Relaxed point defects in MoTe2As2 (P3)

Each is one defect in a periodic cell, named by the atoms that it adds and removes. Nearby atoms may have rearranged, and its site needn't be the most stable one. Unless it was free, the lattice is the bulk crystal's, which may come from another functional.

As in place of one Mo atom (As43Mo20Te42, charge -2, atomic moments summing to 0.8 μB), relaxed in r2SCAN+rVV10:
105
Lattice="9.3962 0 -12.4373 -4.6981 8.1373 -12.4373 4.6981 8.1373 12.4373" pbc="T T T"
As 4.693 8.166 -19.433
As 5.371 6.224 -18.065
As 2.711 8.533 -17.983
As 6.012 9.673 -17.963
Te 6.732 3.082 -14.226
Te 6.04 6.578 -14.223
Te 2.651 7.706 -14.225
Te 8.715 8.918 -14.226
Te -0.642 8.964 -14.247
Te 5.277 10.041 -14.246
Te 7.959 12.288 -14.236
Mo 8.745 3.517 -12.429
Mo 5.366 4.63 -12.446
Mo 1.996 5.767 -12.442
Mo 8.064 6.964 -12.444
Mo -1.243 7.085 -12.405
Mo 4.647 8.11 -12.437
Mo 1.351 9.318 -12.433
Mo 7.228 10.374 -12.421
Mo 4.009 11.622 -12.42
Mo 6.646 13.904 -12.39
Te 6.72 3.103 -10.655
Te 3.349 4.22 -10.662
Te -0.027 5.359 -10.671
Te 6.034 6.577 -10.656
Te 8.773 8.917 -10.699
Te 10.08 1.995 -10.612
Te 9.408 5.447 -10.629
Te 2.653 7.707 -10.643
Te -0.611 8.977 -10.594
Te 5.271 10.011 -10.597
Te 2.006 11.246 -10.63
Te 4.653 13.555 -10.601
Te 7.402 15.873 -10.609
Te -3.208 6.8 -10.459
Te 7.814 12.256 -10.483
As 11.4 10.465 -7.082
As 0.697 3.498 -6.99
As -1.997 5.843 -7.001
As 4.671 8.15 -6.97
As 8.041 9.309 -6.985
As 8.708 12.804 -6.982
As 3.377 1.167 -6.863
As 6.688 2.335 -6.877
As 10.083 3.511 -6.865
As 4.03 4.633 -6.896
As 7.378 5.799 -6.942
As 1.331 6.998 -6.9
As 10.736 6.951 -6.948
As 5.332 11.648 -6.891
As 6.018 15.119 -6.887
As -1.307 9.341 -6.817
As 1.984 10.498 -6.76
As -0.66 12.758 -6.781
As 2.677 13.943 -6.824
As -1.361 3.867 -5.663
As 5.36 6.235 -5.57
As 8.714 7.387 -5.585
As 6.042 9.682 -5.58
As 9.422 10.863 -5.633
As 4.693 2.734 -5.461
As 8.043 3.9 -5.512
As 1.994 5.043 -5.546
As 11.389 5.084 -5.46
As -0.693 7.337 -5.51
As 2.706 8.517 -5.493
As 6.73 13.184 -5.533
As 4.026 15.516 -5.463
As 3.374 12.036 -5.404
As -0.013 10.86 -5.333
Te 2.152 11.054 -1.999
Te 0.681 1.955 -1.768
Te 6.711 3.101 -1.796
Te 3.367 4.255 -1.795
Te 0.016 5.431 -1.804
Te 9.399 5.407 -1.794
Te 6.071 6.564 -1.796
Te 2.728 7.671 -1.841
Te 12.124 7.698 -1.754
Te 8.771 8.875 -1.8
Te 5.421 10.018 -1.844
Te 8.057 12.366 -1.804
Te 4.674 13.544 -1.786
Te 1.468 14.802 -1.786
Mo 1.414 9.197 -0.071
Mo 4.104 11.527 -0.062
Mo 2.706 2.338 0.019
Mo 5.372 4.642 0.003
Mo 2.036 5.791 0.007
Mo 8.061 6.945 0.005
Mo 4.718 8.111 -0.024
Mo 10.771 9.274 0.007
Mo 7.412 10.403 -0.011
Mo 0.049 0.056 0.051
As 0.073 13.469 0.143
Te 1.944 11.302 1.482
Te 3.364 4.271 1.81
Te 6.039 6.582 1.795
Te 2.715 7.747 1.795
Te 8.755 8.884 1.789
Te 5.389 10.035 1.788
As 4.711 8.113 5.457
As 2.677 8.576 6.795
As 6.003 9.701 6.857
As 5.348 6.259 6.965

As in place of one Mo atom (As43Mo20Te42, charge -4, atomic moments summing to 0.7 μB), relaxed in r2SCAN+rVV10:
105
Lattice="9.3962 0 -12.4373 -4.6981 8.1373 -12.4373 4.6981 8.1373 12.4373" pbc="T T T"
As 4.696 8.152 -19.427
As 5.364 6.213 -18.042
As 2.717 8.537 -17.976
As 6.015 9.675 -17.97
Te -0.636 8.982 -14.278
Te 5.263 10.032 -14.269
Te 7.899 12.271 -14.301
Te 6.737 3.089 -14.226
Te 6.037 6.587 -14.213
Te 2.642 7.705 -14.23
Mo 8.757 3.534 -12.432
Mo 5.362 4.629 -12.446
Mo 1.999 5.772 -12.442
Mo 8.068 6.963 -12.44
Mo -1.233 7.127 -12.43
Mo 4.634 8.128 -12.438
Mo 1.333 9.316 -12.441
Mo 7.202 10.366 -12.442
Mo 4.016 11.615 -12.43
Mo 6.626 13.881 -12.427
Te 6.727 3.098 -10.667
Te 3.344 4.222 -10.663
Te -0.04 5.377 -10.69
Te 6.027 6.583 -10.663
Te 8.76 8.932 -10.707
Te 9.412 5.454 -10.622
Te 2.645 7.714 -10.644
Te -0.62 8.981 -10.595
Te 5.275 10.018 -10.595
Te 2.007 11.241 -10.643
Te 7.861 12.255 -10.553
Te 4.668 13.545 -10.606
Te 7.419 15.851 -10.644
Te -3.21 6.767 -10.53
As 0.685 3.493 -6.995
As -2.007 5.837 -6.986
As 4.663 8.146 -6.993
As 8.049 9.312 -6.969
As 11.383 10.461 -7.03
As 8.709 12.792 -6.969
As 3.384 1.156 -6.853
As 6.692 2.334 -6.875
As 10.074 3.508 -6.883
As 4.028 4.627 -6.911
As 7.386 5.8 -6.941
As 1.323 6.992 -6.905
As 10.727 6.964 -6.946
As 5.326 11.651 -6.891
As 6.013 15.123 -6.882
As -1.301 9.335 -6.823
As 1.982 10.504 -6.762
As -0.651 12.755 -6.797
As 2.679 13.939 -6.793
As -1.353 3.87 -5.641
As 2 5.034 -5.553
As 5.351 6.236 -5.585
As 8.71 7.384 -5.571
As 6.033 9.673 -5.589
As 9.392 10.867 -5.579
As 4.692 2.74 -5.464
As 8.054 3.902 -5.512
As 11.39 5.081 -5.48
As -0.694 7.339 -5.506
As 2.708 8.51 -5.507
As 6.728 13.18 -5.528
As 3.376 12.024 -5.383
As 4.035 15.518 -5.439
As -0.013 10.865 -5.336
Te 2.102 11.119 -1.868
Te 1.493 14.872 -1.854
Te 0.681 1.986 -1.794
Te 6.706 3.101 -1.795
Te 3.368 4.266 -1.801
Te 0.02 5.448 -1.809
Te 9.377 5.402 -1.819
Te 6.061 6.571 -1.793
Te 2.731 7.688 -1.822
Te 12.127 7.695 -1.777
Te -0.658 8.928 -1.764
Te 8.768 8.87 -1.798
Te 5.415 10.019 -1.835
Te 8.051 12.366 -1.802
Te 4.657 13.528 -1.761
Mo 0.072 0.08 0.013
Mo 2.711 2.339 0.004
Mo 5.37 4.647 0.002
Mo 2.039 5.793 0.008
Mo 8.056 6.935 0.002
Mo 4.726 8.116 -0.004
Mo 1.431 9.184 -0.026
Mo 10.778 9.269 -0.007
Mo 7.41 10.398 -0.012
Mo 4.123 11.504 -0.022
As 0.052 13.506 0.032
Te 2.041 11.211 1.694
Te 0.689 1.99 1.817
Te 3.365 4.266 1.805
Te 6.046 6.574 1.803
Te 2.727 7.727 1.821
Te 8.768 8.875 1.778
Te 5.413 10.024 1.817
As 4.705 8.111 5.465
As 2.685 8.561 6.826
As 6.003 9.7 6.863
As 5.332 6.251 6.977

As in place of one Te atom (As43Mo21Te41, charge +1), loosely relaxed in r2SCAN+rVV10:
105
Lattice="9.3962 0 -12.4373 -4.6981 8.1373 -12.4373 4.6981 8.1373 12.4373" pbc="T T T"
As 4.644 8.253 -18.8
As 5.234 6.133 -17.7
As 2.441 8.594 -17.744
As 5.904 9.761 -17.262
Te 6.786 3.06 -14.278
Te 6.135 6.578 -14.252
Te -0.623 8.87 -14.27
Te 2.07 11.166 -14.269
Te 8.107 12.353 -14.28
Te 2.754 7.705 -14.244
As 5.444 10.025 -13.922
Mo 8.79 3.443 -12.464
Mo 5.437 4.616 -12.501
Mo 2.066 5.764 -12.481
Mo -1.273 6.935 -12.46
Mo 8.144 6.922 -12.474
Mo 4.776 8.109 -12.48
Mo 1.393 9.248 -12.473
Mo 7.437 10.415 -12.491
Mo 4.102 11.571 -12.502
Mo 6.774 13.911 -12.498
Te 6.759 3.062 -10.695
Te 3.416 4.201 -10.717
Te 0.066 5.378 -10.67
Te 9.467 5.376 -10.66
Te 6.111 6.545 -10.684
Te 2.746 7.699 -10.678
Te -0.607 8.87 -10.65
Te 8.817 8.868 -10.699
Te 5.435 10.036 -10.655
Te 2.08 11.203 -10.7
Te 8.112 12.36 -10.701
Te 4.758 13.529 -10.705
Te 7.443 15.845 -10.688
As 4.584 8.195 -7.09
As 5.278 11.705 -7.05
As 3.289 1.24 -7.01
As 0.563 3.573 -7.001
As 3.928 4.707 -6.979
As 7.977 9.359 -7.012
As 11.295 10.539 -6.962
As 2.589 13.993 -7.042
As 7.324 5.822 -6.916
As 10.641 6.96 -6.888
As 1.829 10.511 -6.887
As 8.655 12.888 -6.875
As 5.989 15.207 -6.895
As 6.663 2.393 -6.758
As 1.167 7.061 -6.837
As -2.132 5.923 -6.678
As -0.82 12.766 -6.732
As 9.999 3.465 -6.374
As -1.528 9.363 -6.333
As 5.924 9.747 -5.698
As 1.923 5.08 -5.574
As 5.251 6.307 -5.642
As 8.605 7.453 -5.571
As 2.65 8.596 -5.584
As 9.281 10.888 -5.565
As 3.278 12.089 -5.635
As 6.58 13.212 -5.569
As 3.892 15.559 -5.627
As 4.546 2.797 -5.54
As -1.407 3.869 -5.524
As 7.848 4.018 -5.306
As 11.351 5.215 -5.279
As 0.007 10.964 -5.254
As -0.704 7.339 -5.219
Te 9.467 5.367 -1.855
Te 6.106 6.541 -1.858
Te 8.801 8.878 -1.868
Te 5.419 10.041 -1.856
Te 8.113 12.369 -1.855
Te 0.732 1.899 -1.819
Te 3.404 4.206 -1.836
Te 0.079 5.365 -1.828
Te 2.744 7.678 -1.847
Te 12.162 7.708 -1.84
Te -0.607 8.87 -1.827
Te 2.085 11.204 -1.847
Te 4.752 13.54 -1.847
Te 1.421 14.698 -1.829
Mo 5.428 4.602 -0.06
Mo 8.127 6.933 -0.079
Mo 4.757 8.096 -0.066
Mo 1.424 9.254 -0.062
Mo 10.805 9.256 -0.057
Mo 7.446 10.413 -0.075
Mo 4.101 11.597 -0.053
Mo 0.73 12.752 -0.057
Mo 2.746 2.278 -0.023
Mo 2.081 5.762 -0.029
Mo 0.069 16.233 -0.032
Te 6.106 6.553 1.719
Te 2.76 7.715 1.747
Te 8.788 8.862 1.719
Te 5.439 10.027 1.732
Te 2.085 11.204 1.724
Te 0.729 1.892 1.778
Te 3.431 4.219 1.758
Te 1.4 14.678 1.762
As 4.591 8.181 5.354
As 5.933 9.734 6.75
As 5.306 6.318 6.811
As 2.62 8.598 6.802

Te in place of one Mo atom (As42Mo20Te43, charge +2), loosely relaxed in r2SCAN+rVV10:
105
Lattice="9.3962 0 -12.4373 -4.6981 8.1373 -12.4373 4.6981 8.1373 12.4373" pbc="T T T"
As 4.688 8.212 -19.361
As 5.389 6.212 -18.097
As 2.717 8.561 -17.897
As 6.036 9.716 -17.922
Te 7.707 12.177 -14.413
Te 6.718 3.097 -14.259
Te 6.03 6.55 -14.21
Te 2.656 7.668 -14.182
Te -0.564 8.988 -14.236
Te 5.214 9.975 -14.236
Te 2.011 11.234 -14.213
Mo 7.224 10.308 -12.456
Mo 6.592 13.917 -12.492
Mo 8.735 3.475 -12.45
Mo 5.376 4.603 -12.432
Mo 2.014 5.751 -12.375
Mo 8.045 6.924 -12.421
Mo -1.193 7.073 -12.411
Mo 4.652 8.068 -12.405
Mo 1.391 9.311 -12.396
Mo 4.015 11.622 -12.42
Te 6.729 3.06 -10.659
Te 7.4 15.861 -10.701
Te 10.067 1.95 -10.634
Te 3.389 4.196 -10.615
Te 0.032 5.436 -10.559
Te 9.387 5.381 -10.624
Te 6.028 6.529 -10.622
Te -3.192 6.796 -10.59
Te 2.684 7.704 -10.585
Te 8.678 8.841 -10.635
Te -0.599 8.983 -10.591
Te 5.265 9.995 -10.599
Te 2.03 11.246 -10.599
Te 7.8 12.204 -10.626
Te 4.68 13.557 -10.606
As 0.77 3.54 -7.089
As -1.999 5.933 -7.083
As 10.698 6.928 -7.131
As 7.946 9.313 -7.09
As 8.661 12.901 -7.069
As 10.061 3.505 -6.868
As 7.353 5.792 -6.912
As 1.354 7.02 -6.865
As 4.682 8.164 -6.87
As 3.413 1.173 -6.831
As 6.69 2.355 -6.798
As 4.042 4.655 -6.829
As -1.312 9.36 -6.81
As 2.008 10.506 -6.757
As 5.319 11.663 -6.797
As -0.649 12.766 -6.846
As 2.711 13.946 -6.766
As 6.02 15.154 -6.807
As -1.374 3.865 -5.907
As 9.465 10.878 -5.931
As 8.746 7.438 -5.689
As 11.388 5.14 -5.565
As 8.066 3.927 -5.462
As 1.972 5.045 -5.524
As 5.376 6.241 -5.488
As -0.695 7.349 -5.517
As 6.081 9.705 -5.514
As 6.76 13.202 -5.495
As 4.683 2.749 -5.398
As 2.692 8.543 -5.446
As -0.003 10.89 -5.37
As 4.021 15.535 -5.392
As 3.345 12.031 -5.341
Te 1.618 15.02 -1.953
Te 12.075 7.74 -1.856
Te 0.695 2.013 -1.842
Te 3.369 4.257 -1.781
Te 0.015 5.415 -1.791
Te 9.303 5.41 -1.844
Te 2.725 7.668 -1.772
Te -0.658 8.845 -1.767
Te 8.719 8.889 -1.808
Te 5.381 10.028 -1.756
Te 8.054 12.352 -1.766
Te 6.029 6.578 -1.737
Te 4.728 13.498 -1.723
Te 2.005 11.225 -1.323
Mo 0.033 0.094 -0.062
Te 0.039 13.494 -0.142
Mo 2.698 2.312 0.005
Mo 5.366 4.616 0.033
Mo 2.03 5.769 0.038
Mo 8.068 6.953 0.014
Mo 10.756 9.28 -0.042
Mo 7.405 10.395 0.029
Mo 4.689 8.123 0.069
Mo 1.367 9.069 0.09
Mo 4.216 11.542 0.153
Te 2.022 11.172 1.683
Te 3.352 4.219 1.825
Te 6.063 6.549 1.825
Te 8.791 8.872 1.798
Te 2.735 7.626 1.911
Te 5.489 9.966 1.927
As 2.042 10.503 5.032
As 4.775 8.111 5.297
As 2.671 8.609 6.484
As 5.969 9.718 6.766
As 5.312 6.297 6.893

Te in place of one Mo atom (As42Mo20Te43, charge -2), relaxed in r2SCAN+rVV10:
105
Lattice="9.3962 0 -12.4373 -4.6981 8.1373 -12.4373 4.6981 8.1373 12.4373" pbc="T T T"
As 4.694 8.141 -19.42
As 5.364 6.222 -18.015
As 2.706 8.529 -17.985
As 6.022 9.671 -17.982
Te 7.821 12.266 -14.36
Te -0.626 8.988 -14.285
Te 5.263 10.033 -14.263
Te 6.718 3.098 -14.234
Te 6.035 6.585 -14.217
Te 2.652 7.711 -14.227
Te 8.725 8.913 -14.208
Mo 8.735 3.531 -12.437
Mo 5.355 4.635 -12.445
Mo 1.997 5.783 -12.437
Mo 8.053 6.963 -12.435
Mo -1.23 7.121 -12.439
Mo 4.647 8.125 -12.436
Mo 1.338 9.323 -12.445
Mo 7.22 10.355 -12.441
Mo 4.013 11.623 -12.434
Mo 6.637 13.921 -12.435
Te 6.714 3.105 -10.662
Te 3.341 4.234 -10.656
Te -0.029 5.402 -10.671
Te 6.021 6.579 -10.652
Te 8.733 8.914 -10.682
Te 7.414 15.863 -10.651
Te 9.404 5.447 -10.627
Te 2.653 7.725 -10.644
Te -0.617 8.989 -10.607
Te 5.274 10.022 -10.601
Te 2.006 11.249 -10.647
Te 4.665 13.556 -10.617
Te -3.203 6.824 -10.5
Te 7.816 12.263 -10.525
As 4.685 8.136 -6.981
As 3.374 1.168 -6.876
As 6.69 2.329 -6.886
As 0.678 3.492 -6.95
As 10.074 3.493 -6.899
As 4.031 4.626 -6.897
As -2.007 5.813 -6.946
As 7.388 5.804 -6.927
As 1.332 6.977 -6.908
As 10.724 6.973 -6.933
As -1.315 9.32 -6.858
As 8.07 9.313 -6.899
As 11.376 10.468 -6.938
As 5.354 11.637 -6.895
As -0.661 12.754 -6.861
As 8.72 12.765 -6.904
As 2.688 13.936 -6.88
As 6.031 15.108 -6.901
As 1.989 10.477 -6.832
As -1.343 3.875 -5.568
As 5.36 6.227 -5.567
As 6.024 9.672 -5.564
As 4.697 2.724 -5.468
As 8.052 3.887 -5.52
As 2.003 5.041 -5.534
As 11.402 5.067 -5.515
As -0.685 7.348 -5.513
As 8.719 7.362 -5.531
As 2.706 8.517 -5.529
As 9.396 10.86 -5.483
As 3.359 12.024 -5.462
As 6.712 13.184 -5.511
As 4.025 15.5 -5.497
As -0.005 10.861 -5.412
Te 1.508 14.962 -1.933
Te 0.672 2.004 -1.792
Te 6.707 3.108 -1.802
Te 3.367 4.278 -1.808
Te 0.008 5.449 -1.806
Te 9.363 5.419 -1.812
Te 6.055 6.588 -1.787
Te 2.71 7.709 -1.807
Te 12.11 7.711 -1.785
Te 8.754 8.891 -1.801
Te 5.404 10.037 -1.819
Te 2.091 11.132 -1.823
Te 8.044 12.378 -1.8
Te 4.668 13.537 -1.767
Mo 0.034 0.076 -0.002
Mo 2.714 2.345 -0.008
Mo 5.37 4.652 -0.004
Mo 2.033 5.798 0.003
Mo 8.059 6.957 0.004
Mo 4.713 8.13 0.002
Mo 1.383 9.191 -0.006
Mo 10.769 9.279 -0.009
Mo 7.403 10.412 -0.006
Mo 4.124 11.54 -0.002
Te 0.314 13.218 -0.002
Te 0.684 1.995 1.794
Te 3.362 4.27 1.794
Te 6.043 6.582 1.799
Te 2.711 7.725 1.817
Te 8.763 8.893 1.786
Te 5.414 10.033 1.824
Te 2.08 11.165 1.774
As 4.702 8.126 5.451
As 5.353 6.232 6.903
As 2.697 8.537 6.853
As 6.012 9.683 6.87

Te in place of one Mo atom (As42Mo20Te43, charge -4), relaxed in r2SCAN+rVV10:
105
Lattice="9.3962 0 -12.4373 -4.6981 8.1373 -12.4373 4.6981 8.1373 12.4373" pbc="T T T"
As 4.694 8.148 -19.411
As 5.362 6.217 -18.014
As 2.706 8.54 -17.969
As 6.019 9.681 -17.969
Te 7.783 12.205 -14.404
Te -0.615 9.011 -14.29
Te 5.241 10.014 -14.271
Te 6.74 3.087 -14.234
Te 6.034 6.576 -14.213
Te 2.641 7.695 -14.232
Mo 8.761 3.529 -12.437
Mo 5.367 4.618 -12.446
Mo 2.002 5.77 -12.439
Mo 8.059 6.957 -12.436
Mo -1.22 7.158 -12.439
Mo 4.628 8.111 -12.437
Mo 1.346 9.32 -12.445
Mo 7.189 10.349 -12.444
Mo 4.003 11.614 -12.436
Mo 6.606 13.821 -12.437
Te 6.735 3.092 -10.664
Te 3.346 4.215 -10.662
Te -0.048 5.38 -10.698
Te 6.02 6.568 -10.657
Te 8.749 8.923 -10.702
Te 7.435 15.843 -10.678
Te 9.415 5.451 -10.627
Te 2.642 7.709 -10.639
Te -0.605 9.011 -10.599
Te 5.255 10.006 -10.599
Te 2.004 11.244 -10.644
Te 4.66 13.538 -10.602
Te -3.143 6.856 -10.467
Te 7.775 12.199 -10.48
As 0.676 3.498 -6.981
As -2.01 5.828 -6.954
As 10.721 6.981 -6.952
As 4.664 8.146 -6.991
As 11.379 10.465 -6.978
As 3.384 1.158 -6.866
As 6.691 2.332 -6.879
As 10.07 3.502 -6.9
As 4.025 4.633 -6.914
As 7.39 5.801 -6.942
As 1.321 6.988 -6.9
As 8.054 9.317 -6.943
As 5.33 11.648 -6.884
As 8.707 12.784 -6.929
As 6.021 15.119 -6.884
As -1.314 9.324 -6.84
As 1.986 10.5 -6.785
As -0.651 12.755 -6.835
As 2.68 13.938 -6.813
As -1.345 3.873 -5.602
As 5.353 6.234 -5.585
As 8.709 7.379 -5.562
As 6.028 9.671 -5.577
As 4.688 2.741 -5.474
As 8.056 3.901 -5.518
As 2.004 5.035 -5.545
As 11.391 5.081 -5.513
As -0.695 7.349 -5.5
As 2.707 8.514 -5.514
As 9.385 10.863 -5.531
As 6.716 13.183 -5.51
As 4.034 15.521 -5.452
As -0.016 10.867 -5.372
As 3.363 12.026 -5.399
Te 1.568 14.985 -1.961
Te 0.692 2.012 -1.819
Te 6.703 3.104 -1.804
Te 3.374 4.284 -1.808
Te 9.36 5.398 -1.833
Te 0.02 5.452 -1.807
Te 6.059 6.581 -1.788
Te 2.729 7.699 -1.819
Te 12.132 7.689 -1.764
Te -0.657 8.92 -1.755
Te 8.77 8.87 -1.801
Te 5.417 10.022 -1.837
Te 2.093 11.126 -1.834
Te 8.051 12.361 -1.799
Te 4.652 13.519 -1.747
Mo 0.135 0.107 -0.003
Mo 2.717 2.359 -0.005
Mo 5.374 4.647 -0.002
Mo 2.048 5.8 0.005
Mo 8.065 6.935 0
Mo 4.723 8.129 0
Mo 1.425 9.183 -0.01
Mo 10.778 9.276 -0.011
Mo 7.406 10.39 -0.01
Mo 4.125 11.486 -0.007
Te 0.07 13.486 0
Te 0.701 2.003 1.819
Te 3.369 4.277 1.8
Te 6.049 6.577 1.797
Te 2.73 7.721 1.827
Te 8.776 8.872 1.778
Te 5.427 10.02 1.834
Te 2.071 11.174 1.752
As 4.698 8.12 5.462
As 2.69 8.549 6.847
As 5.332 6.244 6.949
As 6.01 9.698 6.862

Te in place of one Mo atom (As42Mo20Te43, charge +1, atomic moments summing to 0.6 μB), loosely relaxed in r2SCAN+rVV10:
105
Lattice="9.3962 0 -12.4373 -4.6981 8.1373 -12.4373 4.6981 8.1373 12.4373" pbc="T T T"
As 4.677 8.192 -19.382
As 5.377 6.225 -18.067
As 6.027 9.707 -17.956
As 2.712 8.565 -17.918
Te 7.735 12.192 -14.41
Te -0.576 8.997 -14.262
Te 5.229 9.98 -14.259
Te 6.73 3.088 -14.248
Te 6.043 6.543 -14.22
Te 2.66 7.668 -14.212
Mo 7.228 10.322 -12.469
Mo 6.615 13.906 -12.482
Mo 8.744 3.489 -12.437
Mo 5.375 4.604 -12.435
Mo 2.011 5.745 -12.412
Mo 8.06 6.932 -12.43
Mo -1.2 7.082 -12.442
Mo 4.655 8.072 -12.43
Mo 1.385 9.311 -12.428
Mo 4.021 11.619 -12.437
Te 6.73 3.067 -10.652
Te 8.708 8.867 -10.663
Te 7.414 15.855 -10.678
Te 3.374 4.205 -10.63
Te 0.014 5.41 -10.617
Te 9.396 5.404 -10.618
Te 6.032 6.541 -10.637
Te -3.173 6.788 -10.594
Te 2.677 7.698 -10.622
Te -0.588 8.979 -10.613
Te 5.27 9.991 -10.615
Te 2.034 11.241 -10.626
Te 7.817 12.204 -10.62
Te 4.685 13.547 -10.614
As 0.713 3.529 -7.056
As 11.384 10.486 -7.143
As -2.016 5.881 -7.045
As 10.706 6.967 -7.036
As 8 9.331 -6.98
As 8.669 12.834 -6.969
As 10.054 3.51 -6.883
As 4.037 4.652 -6.875
As 7.362 5.809 -6.914
As 1.339 7.019 -6.904
As 4.678 8.168 -6.907
As 3.395 1.17 -6.845
As 6.683 2.352 -6.827
As -1.324 9.356 -6.849
As 1.998 10.511 -6.776
As 5.327 11.664 -6.79
As -0.66 12.771 -6.843
As 2.705 13.943 -6.774
As 6.016 15.139 -6.805
As -1.36 3.887 -5.751
As 9.423 10.877 -5.67
As 1.975 5.049 -5.562
As 8.73 7.413 -5.611
As 8.052 3.921 -5.486
As 11.381 5.119 -5.548
As 5.358 6.24 -5.524
As -0.705 7.354 -5.545
As 2.684 8.537 -5.484
As 6.052 9.688 -5.509
As 6.74 13.204 -5.457
As 4.675 2.755 -5.433
As -0.02 10.878 -5.392
As 3.339 12.026 -5.352
As 4.011 15.537 -5.404
Te 1.594 15.012 -1.965
Te 0.69 2.013 -1.83
Te 6.715 3.103 -1.796
Te 3.37 4.269 -1.787
Te 0.02 5.417 -1.797
Te 9.33 5.42 -1.842
Te 6.046 6.58 -1.757
Te 2.726 7.68 -1.787
Te 12.089 7.736 -1.844
Te -0.657 8.86 -1.781
Te 8.741 8.886 -1.806
Te 5.396 10.019 -1.781
Te 8.064 12.343 -1.785
Te 4.712 13.504 -1.765
Te 2.023 11.209 -1.515
Te 0.093 13.446 -0.131
Mo 0.049 0.087 -0.048
Mo 2.709 2.323 -0.002
Mo 5.376 4.626 0.017
Mo 2.03 5.783 0.028
Mo 8.073 6.949 0.011
Mo 4.705 8.115 0.041
Mo 1.39 9.144 0.038
Mo 10.768 9.273 -0.025
Mo 7.41 10.397 0.016
Mo 4.157 11.536 0.066
Te 0.688 1.958 1.805
Te 3.365 4.237 1.811
Te 6.061 6.558 1.818
Te 8.785 8.874 1.799
Te 2.08 11.146 1.752
Te 2.726 7.674 1.87
Te 5.45 9.995 1.872
As 4.725 8.122 5.362
As 2.682 8.577 6.687
As 5.973 9.719 6.789
As 5.316 6.287 6.905

Te in place of one Mo atom (As42Mo20Te43, charge -1, atomic moments summing to 0.8 μB), relaxed in r2SCAN+rVV10:
105
Lattice="9.3962 0 -12.4373 -4.6981 8.1373 -12.4373 4.6981 8.1373 12.4373" pbc="T T T"
As 4.691 8.149 -19.414
As 5.364 6.223 -18.022
As 2.705 8.532 -17.979
As 6.018 9.676 -17.975
Te 7.802 12.257 -14.369
Te -0.614 8.999 -14.278
Te 5.248 10.025 -14.264
Te 6.721 3.097 -14.239
Te 6.043 6.581 -14.218
Te 2.651 7.7 -14.225
Mo 8.731 3.526 -12.435
Mo 5.362 4.632 -12.444
Mo 2.002 5.771 -12.434
Mo 8.06 6.962 -12.434
Mo -1.231 7.127 -12.433
Mo 4.648 8.108 -12.435
Mo 1.359 9.322 -12.44
Mo 7.203 10.362 -12.441
Mo 4.005 11.624 -12.433
Mo 6.633 13.915 -12.436
Te 6.716 3.101 -10.656
Te 3.351 4.228 -10.651
Te -0.028 5.387 -10.67
Te 8.748 8.92 -10.687
Te 9.405 5.442 -10.624
Te 6.029 6.575 -10.649
Te 2.655 7.713 -10.639
Te -0.605 8.999 -10.603
Te 5.26 10.015 -10.598
Te 2.008 11.253 -10.639
Te 4.661 13.558 -10.618
Te 7.411 15.871 -10.65
Te -3.195 6.836 -10.486
Te 7.794 12.257 -10.515
As 0.679 3.495 -6.967
As -2.007 5.823 -6.954
As 4.679 8.141 -6.978
As 11.379 10.463 -6.967
As 3.373 1.167 -6.877
As 6.688 2.329 -6.882
As 10.071 3.496 -6.895
As 4.029 4.629 -6.898
As 7.383 5.803 -6.933
As 1.328 6.984 -6.905
As 10.723 6.97 -6.942
As 8.058 9.314 -6.914
As 5.348 11.64 -6.887
As 8.711 12.774 -6.911
As 2.689 13.936 -6.864
As 6.027 15.11 -6.888
As -1.319 9.322 -6.849
As 1.988 10.481 -6.818
As -0.664 12.755 -6.847
As -1.347 3.872 -5.593
As 5.359 6.229 -5.57
As 6.023 9.673 -5.562
As 4.691 2.727 -5.47
As 8.047 3.89 -5.522
As 1.997 5.039 -5.541
As 11.393 5.071 -5.512
As -0.688 7.347 -5.51
As 8.716 7.367 -5.547
As 2.704 8.517 -5.523
As 9.401 10.859 -5.514
As 6.711 13.184 -5.506
As 4.021 15.507 -5.487
As -0.01 10.858 -5.402
As 3.361 12.023 -5.447
Te 1.525 14.972 -1.939
Te 0.678 2.005 -1.791
Te 6.707 3.11 -1.804
Te 3.37 4.276 -1.81
Te 0.012 5.443 -1.806
Te 9.358 5.419 -1.814
Te 6.061 6.58 -1.791
Te 2.725 7.687 -1.813
Te 12.107 7.718 -1.788
Te -0.658 8.918 -1.765
Te 8.759 8.887 -1.808
Te 5.422 10.024 -1.819
Te 2.097 11.126 -1.812
Te 8.052 12.372 -1.803
Te 4.668 13.526 -1.763
Mo 0.045 0.073 -0.002
Mo 2.716 2.353 -0.003
Mo 5.37 4.648 -0.001
Mo 2.032 5.786 0.007
Mo 8.06 6.959 0.003
Mo 4.723 8.115 0.002
Mo 1.424 9.196 -0.008
Mo 10.769 9.282 -0.01
Mo 7.421 10.412 -0.006
Mo 4.115 11.511 -0.002
Te 0.218 13.324 -0.006
Te 2.074 11.169 1.739
Te 0.685 1.995 1.796
Te 3.366 4.269 1.805
Te 6.049 6.576 1.804
Te 2.725 7.707 1.824
Te 8.769 8.888 1.79
Te 5.432 10.02 1.824
As 4.699 8.124 5.443
As 2.693 8.541 6.838
As 5.348 6.242 6.906
As 6.005 9.689 6.856
